Relaxed crystal structures

Cu3AsSeS3 (Cm), relaxed in HSE06:
{"group": "Cm", "cell": {"a": 7.639, "b": 7.572, "c": 6.519, "beta": 125.42}, "sites": [["Cu", "2a", 0, 0, 0], ["Cu", "4b", 0.0053, 0.2647, 0.5255], ["As", "2a", 0.4912, 0, 0.0103], ["Se", "2a", 0.8688, 0, 0.2674], ["S", "2a", 0.3744, 0, 0.2526], ["S", "4b", 0.3728, 0.2381, 0.7638]]}

Ag2HgSnSe2S2 (C2), relaxed in HSE06:
{"group": "C2", "cell": {"a": 13.563, "b": 5.879, "c": 5.892, "beta": 115.39}, "sites": [["Ag", "4c", 0.2495, 0, 0.2798], ["Hg", "2a", 0, 0.5043, 0], ["Sn", "2b", 0, 0.0123, 0.5], ["Se", "4c", 0.1269, 0.7654, 0.8639], ["S", "4c", 0.1168, 0.2434, 0.3768]]}

Ag2HgSnSe2S2 (Pc), relaxed in HSE06:
{"group": "Pn", "cell": {"a": 8.456, "b": 7.324, "c": 6.891, "beta": 90.4}, "sites": [["Ag", "2a", 0.25, 0.3439, 0], ["Ag", "2a", 0.0277, 0.8576, -0.0114], ["Hg", "2a", 0.7575, 0.3174, 0.0058], ["Sn", "2a", 0.5097, 0.8215, 0.0036], ["Se", "2a", 0.2603, 0.3337, 0.3861], ["Se", "2a", 0.0026, 0.8524, 0.3769], ["S", "2a", 0.7729, 0.3247, 0.3809], ["S", "2a", 0.5097, 0.818, 0.3545]]}

Cu2B2SeS3 (C2), relaxed in HSE06:
{"group": "C2", "cell": {"a": 10.37, "b": 5.053, "c": 5.162, "beta": 118.76}, "sites": [["Cu", "4c", 0.1333, 0, 0.8736], ["B", "4c", 0.1284, 0.5221, 0.3877], ["Se", "2a", 0, 0.3154, 0], ["S", "2b", 0, 0.7117, 0.5], ["S", "4c", 0.2499, 0.7676, 0.3114]]}

Pt4SeS3 (P-4m2), relaxed in HSE06:
{"group": "P-4m2", "cell": {"a": 3.549, "c": 12.283}, "sites": [["Pt", "2g", 0, 0.5, 0.1328], ["Pt", "2g", 0, 0.5, 0.6221], ["Se", "1a", 0, 0, 0], ["S", "1d", 0, 0, 0.5], ["S", "2e", 0, 0, 0.2556]]}
